Relaxed point defects in K2NbTaO6 (P4mm)

Each is one defect in a periodic cell, named by the atoms that it adds and removes. Nearby atoms may have rearranged, and its site needn't be the most stable one. Unless it was free, the lattice is the bulk crystal's, which may come from another functional.

K in place of one O atom (K17Nb8O47Ta8, charge +3), loosely relaxed in r2SCAN:
80
Lattice="-11.2659 0 0 0 -11.2659 0 -5.6329 -5.6329 8.0878" pbc="T T T"
K -5.615 -8.506 0.007
K -8.493 -5.634 0.018
K -2.743 -5.64 0.038
K -5.622 -2.753 0.044
O -5.542 -5.48 0.119
Nb -11.169 -11.203 1.58
O -1.406 -1.377 1.772
O -7.076 -9.841 1.939
O -9.852 -7.058 1.94
O -1.417 -7.086 1.931
O -7.041 -7.029 1.938
O -9.866 -4.215 1.946
O -7.113 -1.393 1.928
O -4.24 -9.835 1.952
O -4.213 -7.033 2.02
O -7.055 -4.2 1.998
O -1.425 -4.215 1.986
Ta -2.744 -2.792 2.034
O -4.241 -1.403 1.984
O -9.952 -12.634 2.051
Nb -5.666 -11.31 2.053
O -12.657 -9.94 2.086
O -9.899 -9.86 2.07
Ta -2.808 -8.501 2.062
Ta -8.382 -8.426 2.056
Nb -11.251 -5.707 2.051
Nb -5.55 -5.628 2.114
O -4.214 -4.195 2.114
Ta -8.436 -2.871 2.07
K -5.63 -14.031 4.028
O -13.908 -13.886 3.977
K -11.943 -11.924 3.99
K -8.428 -11.265 4.023
O -5.734 -11.256 3.971
K -3.193 -11.158 4.033
K -5.639 -8.497 4.029
O -2.819 -8.463 3.977
K -11.244 -8.421 4.023
O -8.432 -8.42 3.984
O -11.267 -5.71 3.97
K -8.472 -5.653 4.036
O -5.739 -5.654 4.005
K -13.997 -5.642 4.022
K -11.142 -3.18 4.03
O -8.471 -2.812 3.984
O -9.961 -12.634 5.935
O -12.66 -9.932 5.918
O -9.899 -9.863 5.924
Nb -5.545 -5.634 5.897
O -4.214 -4.2 5.876
O -7.114 -12.653 6.013
O -4.246 -12.673 6.002
O -7.08 -9.845 6.023
O -4.251 -9.831 6.004
O -12.688 -7.078 6.003
O -9.861 -7.062 6.023
O -4.213 -7.04 5.981
O -12.686 -4.208 5.999
O -9.859 -4.225 6.013
O -7.054 -4.194 6.008
Ta -14.022 -14.067 6.11
Ta -8.426 -14.136 6.104
Nb -5.656 -11.304 6.123
Ta -14.067 -8.497 6.095
Ta -8.383 -8.426 6.098
O -7.045 -7.027 6.064
Nb -11.249 -5.697 6.122
O -12.678 -12.632 6.207
Nb -11.172 -11.205 6.432
O -5.508 -5.497 7.886
O -14.141 -14.128 8.028
O -8.467 -14.085 8.03
K -5.622 -14.02 8.018
O -5.658 -11.267 8.026
O -14.083 -8.47 8.008
O -8.507 -8.491 8.026
K -5.612 -8.514 8.045
K -14.006 -5.644 8.016
O -11.288 -5.638 8.024
K -8.503 -5.635 8.041

Ta in place of one O atom (K16Nb8O47Ta9, charge +3), loosely relaxed in r2SCAN:
80
Lattice="-11.2659 0 0 0 -11.2659 0 -5.6329 -5.6329 8.0878" pbc="T T T"
O -8.625 -8.465 0.004
O -5.643 -5.589 0.005
Ta -9.528 -10.291 0.592
O -9.623 -12.095 1.681
O -7.676 -10.073 1.719
O -4.365 -9.743 1.95
O -6.994 -7.081 1.932
O -6.957 -1.488 1.898
O -1.377 -1.512 1.941
O -4.165 -12.599 2.027
Nb -5.576 -11.338 2.047
O -1.468 -9.806 2.048
Ta -2.875 -8.415 2.037
O -9.888 -7.01 2.022
O -4.226 -6.974 2.002
O -1.456 -7.014 1.975
Nb -5.596 -5.608 2.019
O -7.138 -4.244 2.02
O -1.486 -4.236 1.992
O -9.957 -4.053 1.952
O -4.29 -4.144 1.998
Ta -2.807 -2.859 2.031
Ta -8.407 -2.841 2.013
Nb -11.287 -5.598 2.063
Nb -11.459 -11.251 2.188
Ta -8.443 -8.288 2.164
O -8.512 -13.974 3.922
O -5.726 -11.198 3.925
K -5.651 -14.069 4.049
K -11.259 -8.451 4.026
O -8.443 -8.467 4.038
O -2.879 -8.459 3.967
O -11.253 -5.577 3.962
K -11.27 -14.086 4.072
O -11.244 -11.281 4.071
K -8.446 -11.265 4.066
K -2.855 -11.307 4.078
K -5.625 -8.452 4.067
K -14.056 -5.657 4.065
K -8.411 -5.577 4.056
O -5.597 -5.575 4.058
O -2.866 -2.867 4.056
O -12.569 -7.176 5.848
O -4.23 -9.872 5.942
O -9.831 -4.199 5.93
O -7.034 -15.423 5.985
Ta -14.033 -14.116 6.042
O -4.278 -12.711 5.992
O -7.096 -12.629 5.992
O -12.704 -9.927 5.979
O -7.041 -9.818 6.04
Ta -14.031 -8.545 6.008
O -9.78 -7.028 5.967
Nb -5.614 -5.705 6.023
Nb -11.124 -5.647 6.038
Ta -8.407 -14.078 6.084
O -12.721 -12.717 6.118
O -9.889 -12.69 6.053
Nb -11.223 -11.299 6.136
Nb -5.599 -11.278 6.112
O -9.859 -9.836 6.069
Ta -8.428 -8.504 6.142
O -15.46 -7.05 6.055
O -7.031 -7.027 6.096
O -12.683 -4.25 6.053
O -15.426 -15.56 6.448
K -13.472 -6.185 7.768
O -8.487 -14.075 8.03
K -5.833 -13.869 8.05
O -5.635 -11.221 8.026
O -14.075 -8.549 7.988
K -11.229 -8.489 8.04
O -11.12 -5.629 7.986
K -8.41 -16.878 8.065
O -5.688 -16.716 8.085
K -11.304 -14.114 8.057
K -14.097 -11.286 8.067
K -8.446 -11.268 8.071
K -16.863 -8.407 8.055
O -8.489 -8.445 8.084

Ta in place of one O atom (K16Nb8O47Ta9, charge +5), loosely relaxed in r2SCAN:
80
Lattice="-11.2659 0 0 0 -11.2659 0 -5.6329 -5.6329 8.0878" pbc="T T T"
O -11.21 -11.202 0.008
K -2.796 -11.203 0.032
K -0.042 -8.456 0.017
O -2.781 -2.881 0.013
K -8.435 -0.04 0.031
Ta -8.438 -8.235 1.752
O -9.832 -6.953 1.876
O -4.22 -6.993 1.937
O -1.442 -7.018 1.939
O -7.038 -4.271 1.886
O -9.892 -4.196 1.879
O -6.976 -1.455 1.884
O -4.148 -1.368 1.901
O -9.795 -12.62 2.009
Nb -11.259 -11.334 1.954
O -1.481 -9.864 2.022
O -4.356 -9.775 1.957
O -7.01 -7.059 1.984
O -4.215 -4.155 2.006
O -1.418 -4.169 2.009
Ta -8.435 -2.951 1.987
O -12.649 -12.65 2.067
Nb -5.525 -11.382 2.074
Ta -2.828 -8.489 2.058
Nb -11.31 -5.624 2.081
Nb -5.537 -5.609 2.075
Ta -2.77 -2.855 2.071
O -9.982 -9.613 2.192
O -7.584 -9.798 2.635
O -8.436 -3.068 3.935
O -2.863 -14.036 4.007
K -7.928 -12.069 4.03
O -5.525 -11.353 3.985
K -14.043 -11.219 4.034
O -10.938 -11.053 3.986
Ta -9.168 -9.91 3.983
K -5.641 -8.448 4.021
O -2.891 -8.407 3.984
K -11.54 -8.246 4.034
K -14.066 -5.67 4.035
K -8.457 -5.667 4.032
O -11.26 -5.604 3.961
O -5.626 -5.609 4.003
K -5.624 -2.889 4.035
K -11.165 -2.811 4.023
O -7.586 -9.781 5.36
O -9.978 -9.627 5.792
O -12.645 -12.66 5.949
O -9.896 -15.451 6.041
O -4.217 -15.423 6.005
Ta -14.011 -14.107 5.961
O -9.775 -12.615 5.978
O -12.736 -9.86 5.981
O -4.339 -9.775 5.988
O -7.014 -7.053 6.023
O -12.711 -7.003 6.031
O -12.681 -4.181 5.953
O -6.966 -12.753 6.102
O -15.408 -12.639 6.125
Nb -5.525 -11.377 6.12
Nb -11.245 -11.313 6.109
Ta -14.092 -8.492 6.081
O -9.844 -6.958 6.075
O -4.227 -6.994 6.051
Nb -5.531 -5.596 6.059
O -7.057 -4.269 6.073
Ta -8.44 -14.192 6.154
Nb -11.309 -5.623 6.168
Ta -8.433 -8.239 6.255
O -14.005 -14.194 7.998
O -8.476 -14.107 8.049
K -8.428 -11.293 8.038
K -14.049 -11.195 8.014
O -11.199 -11.212 7.984
O -5.739 -11.136 7.971
O -14.103 -8.459 8.007
K -11.294 -8.464 8.047
O -11.357 -16.788 8.069
K -11.204 -14.049 8.054
K -16.847 -8.434 8.077

Ta in place of one O atom (K16Nb8O47Ta9, charge +7), loosely relaxed in r2SCAN:
80
Lattice="-11.2659 0 0 0 -11.2659 0 -5.6329 -5.6329 8.0878" pbc="T T T"
O -0.274 -10.788 0.019
O -11.221 -5.59 0.008
O -5.673 -5.593 0.006
O -2.826 -2.812 0.022
O -8.588 -8.652 0.056
Ta -9.781 -10.306 0.238
O -9.733 -11.887 1.457
O -10.11 -9.327 1.874
O -7.204 -6.956 1.944
Nb -5.598 -5.637 1.931
O -9.882 -4.132 1.934
O -4.131 -12.615 2.032
O -7.11 -9.914 1.974
O -4.274 -9.771 1.982
O -4.278 -7.012 1.973
O -1.388 -7.027 1.972
Nb -11.413 -5.401 2.037
O -7.058 -4.209 2.041
O -4.272 -4.186 2.004
Ta -8.311 -2.858 2.018
Ta -2.938 -2.814 1.985
O -12.619 -1.499 2.025
O -6.964 -1.417 1.962
Nb -5.513 -11.259 2.118
O -1.544 -9.871 2.131
Ta -8.236 -8.503 2.148
Ta -2.834 -8.372 2.078
O -1.487 -4.165 2.09
Nb -11.553 -11.274 2.234
O -8.541 -13.933 3.899
O -11.131 -5.698 3.888
K -8.431 -11.271 4.047
O -5.609 -11.228 3.994
O -8.471 -8.43 4.007
O -2.889 -8.364 3.996
O -5.619 -5.653 3.993
K -8.457 -5.562 4.007
O -2.88 -2.827 4.043
K -11.231 -14.085 4.082
K -5.657 -14.026 4.067
O -11.221 -11.286 4.05
K -14.146 -11.223 4.144
K -5.585 -8.462 4.099
K -11.29 -8.411 4.072
K -14.069 -5.636 4.097
Ta -13.989 -14.066 5.948
O -12.603 -7.089 5.912
Nb -5.763 -5.672 5.854
O -9.823 -4.178 5.905
O -7.037 -4.143 5.905
O -7.095 -12.59 5.98
O -12.701 -9.864 6.001
O -7.042 -9.803 6.036
O -4.236 -9.803 6.013
O -9.768 -7.041 5.984
Nb -11.094 -5.635 6.043
O -12.677 -4.217 6.01
Ta -8.443 -14.015 6.081
O -12.714 -12.682 6.119
O -4.246 -12.695 6.076
O -9.907 -12.645 6.05
Nb -11.254 -11.238 6.123
Nb -5.573 -11.242 6.121
O -9.864 -9.835 6.08
Ta -8.445 -8.507 6.129
Ta -14.051 -8.417 6.076
O -7.047 -7.024 6.1
O -15.48 -6.916 6.201
O -15.46 -15.547 6.385
K -13.36 -6.012 7.919
K -8.46 -16.829 8.042
K -11.242 -14.119 8.025
O -8.483 -14.053 8.016
K -5.911 -13.745 7.985
K -8.443 -11.269 8.042
K -14.102 -11.229 8.029
O -14.04 -8.449 8.035
K -11.243 -8.434 8.027
O -11.053 -5.61 7.977
K -16.85 -8.369 8.051

Ta in place of one O atom (K16Nb8O47Ta9, charge +6, atomic moments summing to 0.7 μB), loosely relaxed in r2SCAN:
80
Lattice="-11.2659 0 0 0 -11.2659 0 -5.6329 -5.6329 8.0878" pbc="T T T"
O -11.212 -11.199 0
K -2.798 -11.189 0.021
K -0.056 -8.457 0.009
O -2.762 -2.888 0.037
K -8.426 -0.059 0.009
Ta -8.438 -8.247 1.695
Nb -11.28 -11.342 1.903
O -4.356 -9.777 1.948
O -9.804 -6.964 1.935
O -4.223 -6.996 1.938
O -1.434 -7.023 1.941
O -7.034 -4.261 1.9
O -9.885 -4.189 1.891
O -6.97 -1.434 1.887
O -4.123 -1.382 1.903
O -9.782 -12.59 2
O -1.484 -9.879 2.034
O -7.015 -7.071 1.971
O -4.208 -4.166 2.016
O -1.409 -4.182 2.013
Ta -8.436 -2.939 1.992
O -12.637 -12.665 2.057
Nb -5.49 -11.405 2.07
Ta -2.831 -8.491 2.055
Nb -11.301 -5.629 2.082
Nb -5.545 -5.618 2.061
Ta -2.764 -2.88 2.081
O -10.038 -9.545 2.227
O -7.664 -9.73 2.7
O -8.43 -3.037 3.942
O -2.845 -14.031 4.006
K -7.921 -12.029 4.026
O -5.521 -11.342 3.984
K -14.033 -11.224 4.032
O -10.884 -11.098 3.999
Ta -9.275 -9.927 3.999
K -5.641 -8.463 4.02
O -2.903 -8.412 3.982
K -11.591 -8.219 4.036
K -14.066 -5.688 4.029
O -11.253 -5.603 3.962
K -8.447 -5.643 4.026
O -5.634 -5.622 4.004
K -5.63 -2.892 4.03
K -11.152 -2.803 4.02
O -7.667 -9.718 5.313
O -10.035 -9.569 5.789
Ta -14.013 -14.133 5.933
O -12.669 -4.19 5.942
O -9.887 -15.445 6.038
O -4.208 -15.433 6.001
O -12.635 -12.672 5.963
O -9.765 -12.587 5.995
O -12.742 -9.874 5.976
O -4.341 -9.779 5.992
O -7.023 -7.059 6.041
O -12.707 -7.005 6.037
O -9.823 -6.963 6.02
Nb -5.542 -5.607 6.019
Ta -8.437 -14.182 6.146
O -15.381 -12.655 6.129
O -6.957 -12.737 6.091
Nb -5.491 -11.402 6.125
Nb -11.27 -11.325 6.138
Ta -14.098 -8.495 6.083
O -4.233 -6.998 6.055
O -7.049 -4.261 6.069
Nb -11.306 -5.622 6.16
Ta -8.445 -8.236 6.309
O -13.979 -14.205 7.977
K -11.187 -14.06 8.046
O -8.465 -14.104 8.048
K -8.414 -11.312 8.048
K -14.054 -11.183 8.028
O -11.205 -11.209 8.005
O -5.712 -11.158 7.979
O -14.097 -8.461 8.009
O -11.33 -16.807 8.058
K -11.311 -8.462 8.053
K -16.834 -8.449 8.076

Ta in place of one K atom (K15Nb8O48Ta9, charge +4), loosely relaxed in r2SCAN:
80
Lattice="-11.2659 0 0 0 -11.2659 0 -5.6329 -5.6329 8.0878" pbc="T T T"
O -2.796 -8.423 0.014
O -0.018 -5.647 0.001
Ta -8.209 -11.536 0.853
O -9.546 -10.168 1.578
O -7.142 -10.047 1.88
O -4.21 -9.849 1.875
O -9.85 -4.211 1.877
O -7.047 -4.167 1.891
O -4.249 -1.419 1.882
O -9.656 -1.335 1.892
O -12.601 -9.811 1.959
Ta -8.438 -8.392 2.041
O -9.891 -7.148 1.959
O -7.035 -7.123 1.969
O -4.217 -7.059 2.003
O -1.424 -7.033 2.029
O -4.208 -4.23 1.953
O -1.399 -4.224 1.994
Ta -2.807 -2.874 2.049
O -12.622 -1.429 1.968
O -7.175 -12.57 2.1
Nb -11.352 -11.275 2.065
Ta -2.796 -8.392 2.059
Nb -11.299 -5.656 2.094
Nb -5.593 -5.641 2.078
Nb -5.444 -11.24 2.174
Ta -8.476 -2.981 2.202
O -11.196 -11.21 3.937
O -8.502 -8.523 3.935
O -5.705 -5.578 3.941
O -2.856 -2.761 3.936
O -5.561 -11.204 4.001
O -2.852 -8.518 3.979
O -11.185 -5.583 3.983
K -2.855 -5.58 4.034
O -8.513 -2.904 4.038
K -11.278 -14.062 4.084
K -5.631 -14.078 4.088
K -14.034 -11.262 4.117
K -11.236 -8.472 4.075
K -5.664 -8.444 4.074
K -8.453 -5.693 4.119
K -8.447 -11.266 4.197
O -12.692 -7.013 5.732
O -4.265 -7.019 5.864
O -12.691 -4.17 5.906
O -7.081 -15.474 6.049
O -9.862 -12.672 6.047
O -7.059 -12.673 6.023
O -12.696 -12.629 5.971
O -4.225 -12.641 6.028
O -9.882 -9.819 6.033
O -7.057 -9.84 6.04
Ta -14.06 -8.402 6.017
O -7.095 -7.036 5.975
O -4.247 -4.182 5.992
Ta -14.054 -14.112 6.101
O -15.477 -9.778 6.146
O -12.723 -9.774 6.133
Ta -8.414 -8.474 6.139
O -9.916 -7.006 6.14
Nb -11.323 -5.674 6.073
Nb -5.584 -5.655 6.122
O -9.905 -15.485 6.167
Ta -8.434 -14.13 6.194
Nb -11.23 -11.294 6.161
Nb -5.604 -11.296 6.202
K -16.861 -14.114 8.048
O -14.031 -14.09 8.005
O -14.002 -7.711 7.973
O -11.975 -5.74 8.04
K -8.403 -5.663 8.045
O -5.602 -5.697 8.013
K -11.29 -14.093 8.064
K -14.061 -11.294 8.057
O -11.283 -11.283 8.057
K -8.447 -11.263 8.069
K -11.263 -8.468 8.065
K -16.879 -8.434 8.063
O -8.428 -8.444 8.053

Nb in place of one O atom (K16Nb9O47Ta8, charge +3), loosely relaxed in r2SCAN:
80
Lattice="-11.2659 0 0 0 -11.2659 0 -5.6329 -5.6329 8.0878" pbc="T T T"
K -2.778 -11.229 0.039
K -8.439 -0.023 0.014
Ta -8.419 -8.263 1.792
O -9.83 -6.953 1.947
O -4.199 -7.002 1.941
O -1.429 -7.033 1.939
O -7.047 -4.268 1.886
O -9.896 -4.199 1.878
O -7.01 -1.457 1.896
O -4.191 -1.36 1.915
O -12.663 -12.644 2.031
O -9.802 -12.646 1.991
Nb -11.164 -11.28 2.01
O -1.474 -9.857 2.012
O -4.35 -9.778 1.963
O -9.984 -9.662 2.004
O -7.01 -7.041 1.983
O -1.429 -4.179 2.004
O -4.224 -4.147 1.998
Ta -8.424 -2.96 1.979
Ta -2.742 -2.8 2.046
Nb -5.578 -11.348 2.078
Ta -2.816 -8.498 2.053
Nb -11.306 -5.627 2.076
Nb -5.514 -5.605 2.069
O -7.453 -9.843 2.513
O -8.438 -3.047 3.937
O -2.856 -14.033 4.003
K -8.057 -12.013 4.021
O -5.567 -11.355 3.982
K -14.038 -11.236 4.026
O -11.021 -11.071 4.004
Nb -9.097 -9.817 3.972
K -5.626 -8.421 4.017
O -2.863 -8.415 3.983
K -11.483 -8.268 4.037
K -8.435 -5.658 4.027
O -11.277 -5.598 3.965
O -5.623 -5.604 3.991
K -2.809 -5.645 4.03
K -5.614 -2.878 4.032
K -11.193 -2.805 4.02
O -7.459 -9.831 5.456
O -9.9 -15.455 6.035
O -4.232 -15.416 6.009
Ta -14.007 -14.082 5.976
O -12.667 -12.648 5.979
O -9.793 -12.649 5.985
O -12.742 -9.856 5.983
O -4.341 -9.776 5.981
O -9.984 -9.674 5.96
O -12.705 -7.016 6.02
O -9.85 -6.963 6.019
O -7.033 -7.041 6.008
O -4.212 -7.001 6.027
O -12.688 -4.186 5.958
Ta -8.432 -14.197 6.148
O -7.004 -12.747 6.077
O -15.454 -12.623 6.086
Nb -11.188 -11.288 6.104
Nb -5.575 -11.344 6.098
Ta -14.084 -8.498 6.077
Nb -11.3 -5.629 6.149
Nb -5.527 -5.607 6.094
O -7.065 -4.261 6.055
Ta -8.429 -8.283 6.194
O -14.044 -14.186 7.987
O -8.474 -14.117 8.047
K -8.439 -11.282 8.046
K -14.045 -11.228 8.007
O -11.22 -11.24 8.005
O -5.746 -11.148 7.97
O -14.107 -8.461 8.005
O -16.872 -16.875 8.055
O -11.352 -16.802 8.059
K -5.656 -14.081 8.077
K -11.222 -14.043 8.052
K -11.281 -8.462 8.063
O -8.433 -8.511 8.086
K -16.856 -8.42 8.081

Nb in place of one O atom (K16Nb9O47Ta8, charge +5), loosely relaxed in r2SCAN:
80
Lattice="-11.2659 0 0 0 -11.2659 0 -5.6329 -5.6329 8.0878" pbc="T T T"
K -2.802 -11.202 0.021
K -0.039 -8.449 0.01
O -2.781 -2.873 0.003
K -8.43 -0.041 0.023
Ta -8.421 -8.256 1.747
O -4.349 -9.772 1.947
O -9.829 -6.967 1.92
O -4.221 -6.992 1.937
O -1.44 -7.018 1.936
O -7.041 -4.265 1.886
O -9.892 -4.19 1.884
O -6.976 -1.452 1.884
O -4.145 -1.368 1.895
O -12.652 -12.658 2.05
O -9.793 -12.599 2.019
Nb -11.278 -11.342 1.953
O -1.481 -9.858 2
O -7.014 -7.051 1.988
O -4.22 -4.155 1.999
O -1.421 -4.173 2.003
Ta -8.431 -2.944 1.984
Nb -5.522 -11.375 2.068
Ta -2.826 -8.483 2.051
Nb -11.297 -5.632 2.078
Nb -5.543 -5.615 2.074
Ta -2.776 -2.866 2.062
O -9.983 -9.608 2.206
O -7.55 -9.8 2.587
O -8.43 -3.044 3.935
O -2.858 -14.034 4.002
K -7.9 -12.044 4.023
O -5.512 -11.348 3.975
K -14.041 -11.219 4.027
O -11.021 -11.06 3.981
Nb -9.195 -9.96 3.993
K -5.638 -8.453 4.018
O -2.884 -8.412 3.98
K -11.534 -8.245 4.03
K -14.065 -5.675 4.03
K -8.454 -5.652 4.028
O -11.266 -5.599 3.959
O -5.627 -5.604 3.999
K -5.621 -2.887 4.032
K -11.168 -2.813 4.017
O -7.545 -9.794 5.417
O -9.984 -9.621 5.79
O -9.898 -15.444 6.033
O -4.222 -15.421 6.003
Ta -14.021 -14.116 5.951
O -12.647 -12.664 5.956
O -9.775 -12.597 5.955
O -12.737 -9.857 5.991
O -4.336 -9.774 5.988
O -12.711 -7.005 6.026
O -9.841 -6.97 6.041
O -7.02 -7.047 6.01
O -4.229 -6.991 6.044
O -12.684 -4.183 5.953
Ta -8.438 -14.181 6.144
O -6.966 -12.752 6.094
O -15.408 -12.634 6.112
Nb -5.528 -11.37 6.116
Nb -11.264 -11.324 6.11
Ta -14.09 -8.488 6.08
Nb -5.536 -5.601 6.062
O -7.061 -4.264 6.068
Ta -8.423 -8.258 6.246
Nb -11.3 -5.629 6.155
O -14.011 -14.186 7.994
K -11.207 -14.052 8.048
O -8.481 -14.098 8.039
K -8.429 -11.299 8.032
K -14.058 -11.202 8.022
O -11.204 -11.216 7.985
O -5.727 -11.146 7.973
O -14.11 -8.45 8.007
K -11.299 -8.463 8.046
O -16.845 -16.837 8.085
O -11.343 -16.799 8.054
K -16.841 -8.44 8.076

Nb in place of one O atom (K16Nb9O47Ta8, charge +7), loosely relaxed in r2SCAN:
80
Lattice="-11.2659 0 0 0 -11.2659 0 -5.6329 -5.6329 8.0878" pbc="T T T"
K -8.388 -11.257 0.018
K -11.266 -2.849 0.021
K -2.857 -11.215 0.051
Nb -11.123 -11.278 1.799
O -4.243 -9.679 1.84
O -4.179 -6.857 1.847
O -7.071 -9.863 1.904
O -12.567 -7.183 1.9
O -1.427 -4.323 1.903
O -9.797 -4.234 1.934
Ta -2.826 -2.934 1.872
O -6.926 -1.453 1.935
Nb -5.73 -11.218 2.039
O -9.897 -9.839 2.033
Ta -8.453 -8.383 2.039
Ta -2.967 -8.214 1.995
O -9.791 -7.061 1.962
O -7.001 -7.054 2.016
O -7.027 -4.213 1.968
O -4.261 -4.134 1.978
O -9.792 -12.645 2.051
Nb -11.271 -5.677 2.069
Nb -5.738 -5.572 2.072
Ta -8.451 -2.838 2.06
O -3.757 -12.504 2.39
O -12.387 -1.691 2.412
O -12.626 -10.582 2.784
K -5.57 -13.985 4.014
Nb -13.293 -12.265 4.028
K -8.425 -11.264 4.022
O -5.816 -11.196 3.958
K -3.6 -10.374 4.02
K -11.339 -8.471 4.018
O -8.421 -8.458 4.006
K -5.725 -8.371 4.025
O -2.886 -8.152 3.952
O -11.262 -5.71 3.967
K -14.048 -5.556 4.034
K -8.507 -5.612 4.025
O -5.601 -5.622 4.014
K -11.01 -3.148 4.021
O -13.88 -2.922 4.005
O -8.372 -2.82 3.976
O -12.685 -10.531 5.374
O -12.355 -12.939 5.586
O -14.973 -12.494 5.586
O -9.782 -12.639 5.919
O -6.919 -12.728 6.005
O -9.894 -9.832 5.988
Ta -8.458 -8.39 5.991
O -12.564 -7.175 6.029
O -9.789 -7.055 6.017
O -6.998 -7.062 6.015
Nb -5.743 -5.581 5.967
O -9.793 -4.238 6.048
O -7.033 -4.215 6
O -4.267 -15.395 6.057
Ta -14.094 -14.216 6.146
Ta -8.449 -14.084 6.092
Nb -5.717 -11.211 6.119
O -7.076 -9.874 6.095
O -15.536 -9.67 6.148
Ta -14.212 -8.238 6.136
Nb -11.256 -5.669 6.14
O -12.686 -4.312 6.084
Nb -11.128 -11.264 6.233
O -15.43 -6.865 6.155
K -11.272 -14.102 8.031
O -8.38 -14.058 8.019
O -14.058 -13.996 8.027
K -5.628 -14.046 8.048
O -16.821 -11.341 7.984
K -8.384 -11.262 8.028
K -14.125 -11.212 7.999
O -11.397 -11.231 8.046
O -14.012 -8.412 8.031
O -11.187 -5.705 8.048
O -5.782 -16.857 8.068
K -11.273 -8.415 8.067
O -8.442 -8.371 8.063

Nb in place of one O atom (K16Nb9O47Ta8, charge -1), loosely relaxed in r2SCAN:
80
Lattice="-11.2659 0 0 0 -11.2659 0 -5.6329 -5.6329 8.0878" pbc="T T T"
K -8.499 -5.644 0.023
K -2.809 -5.64 0.001
K -5.634 -2.762 0.025
O -5.496 -5.887 0.152
Nb -11.256 -11.304 1.918
O -4.206 -9.872 1.939
O -1.411 -7.077 1.939
O -9.842 -4.266 1.948
O -7.027 -4.252 1.926
O -9.789 -1.494 1.886
O -9.788 -9.839 1.971
O -7.024 -9.846 1.963
O -1.439 -9.845 2.039
Ta -8.45 -8.461 1.989
O -9.859 -7.065 1.965
O -7.061 -7.054 2.044
Nb -11.273 -5.655 2.05
O -1.437 -4.26 1.962
O -4.235 -4.241 2.003
Ta -8.453 -2.823 2.014
Ta -2.819 -2.831 1.981
O -1.457 -1.499 1.955
O -7.023 -1.434 1.952
O -4.227 -1.429 1.971
Nb -5.626 -11.27 2.052
Ta -2.823 -8.453 2.079
O -4.193 -7.088 2.084
Nb -5.645 -5.637 2.119
K -8.24 -11.254 3.985
O -5.625 -11.255 3.977
K -2.977 -11.255 4.012
O -8.462 -8.461 4.008
O -2.809 -8.47 4.022
K -5.649 -8.443 4.036
K -11.281 -8.324 4.019
O -11.285 -5.665 3.974
O -5.618 -5.667 4.046
K -8.463 -5.638 4.022
K -2.828 -5.628 4.034
K -11.283 -3.059 3.973
O -8.428 -2.853 3.955
K -5.639 -2.807 4.019
O -2.835 -2.832 4
Nb -11.187 -11.392 4.127
O -9.871 -12.66 5.737
O -12.654 -12.659 5.896
O -4.221 -15.451 6.036
Ta -14.065 -14.069 6.013
O -7.045 -12.682 5.982
O -4.211 -12.663 6.014
O -9.869 -9.867 5.986
O -7.062 -9.856 6.021
O -4.244 -9.837 6.006
Ta -8.433 -8.438 6.022
O -9.874 -7.055 6.015
O -12.702 -7.036 6.004
O -7.082 -7.047 6.032
O -4.246 -7.02 6.016
O -12.687 -4.213 6.013
O -9.862 -4.226 5.983
O -7.082 -4.188 5.975
Ta -8.521 -14.032 6.056
Nb -5.641 -11.277 6.116
O -12.752 -9.792 6.124
Ta -14.167 -8.384 6.093
Nb -11.275 -5.645 6.113
Nb -5.68 -5.554 6.072
Nb -11.38 -11.109 6.394
O -14.049 -14.036 8.017
O -8.509 -14.033 7.981
O -5.647 -11.276 8.027
O -8.498 -8.481 8.027
O -14.097 -8.444 8.026
O -11.272 -5.633 8.026
O -5.647 -5.647 7.961
K -11.269 -14.123 8.085
K -5.656 -14.089 8.071
K -5.66 -8.451 8.057
K -14.091 -5.613 8.06
K -8.453 -5.617 8.064

Nb in place of one O atom (K16Nb9O47Ta8, charge -3), loosely relaxed in r2SCAN:
80
Lattice="-11.2659 0 0 0 -11.2659 0 -5.6329 -5.6329 8.0878" pbc="T T T"
K -2.81 -5.647 0.007
O -5.669 -5.651 0.075
Nb -11.221 -11.266 1.901
O -9.769 -9.819 1.913
O -9.79 -1.477 1.908
Nb -5.677 -11.271 1.996
O -4.238 -9.855 1.981
O -7.044 -9.842 1.958
Ta -2.823 -8.461 1.994
Ta -8.448 -8.441 2.002
O -7.041 -7.059 2.024
O -4.205 -7.055 1.995
O -9.846 -7.047 1.963
O -1.417 -7.049 1.993
Nb -11.276 -5.638 2.014
Nb -5.627 -5.632 2.001
O -9.836 -4.244 1.969
O -7.039 -4.231 2.042
O -4.206 -4.227 1.969
O -1.416 -4.228 1.995
Ta -8.454 -2.829 1.969
Ta -2.821 -2.812 2.013
O -7.047 -1.437 1.959
O -4.246 -1.426 1.977
O -12.699 -9.81 2.069
O -1.447 -1.467 2.054
Nb -11.838 -11.277 4.039
K -8.434 -11.278 4.026
O -5.738 -11.264 3.998
K -3.229 -11.264 3.986
O -8.461 -8.454 4.007
K -5.644 -8.444 4.019
O -2.866 -8.427 4.01
K -11.222 -8.319 4.008
O -11.257 -5.633 4.001
K -8.434 -5.632 4.012
O -5.609 -5.643 4.02
K -2.82 -5.643 4.017
K -11.205 -2.959 4.014
O -2.877 -2.852 4.003
O -8.457 -2.817 4.01
K -5.657 -2.833 4.009
O -12.69 -12.733 5.899
O -12.704 -9.825 5.947
Ta -14.085 -14.074 6.035
Ta -8.44 -14.11 6.039
O -7.024 -12.716 6.038
O -4.231 -12.682 6.02
O -4.231 -9.862 6.02
Ta -14.083 -8.471 6.017
O -12.673 -7.059 6.009
O -7.033 -7.056 6.005
O -9.84 -7.041 6.035
Nb -5.611 -5.641 6.022
O -15.461 -4.223 6.031
O -12.679 -4.228 6.022
O -9.832 -4.241 6.03
O -7.032 -4.23 6.011
O -9.75 -12.724 6.129
Nb -11.182 -11.272 6.123
Nb -5.674 -11.272 6.086
O -9.761 -9.812 6.135
O -7.041 -9.843 6.051
Ta -8.443 -8.434 6.068
O -15.467 -7.057 6.051
Nb -11.278 -5.637 6.069
O -14.044 -14.031 8.019
K -14.071 -11.268 8.043
O -5.653 -11.266 8.05
O -14.039 -8.503 8.034
K -14.083 -5.642 8.039
O -11.282 -5.633 8.041
O -5.633 -5.635 7.956
K -11.254 -14.074 8.063
O -8.414 -14.138 8.077
K -5.633 -14.106 8.06
K -11.269 -8.469 8.054
O -8.414 -8.402 8.071
K -5.624 -8.439 8.066
K -8.433 -5.63 8.07
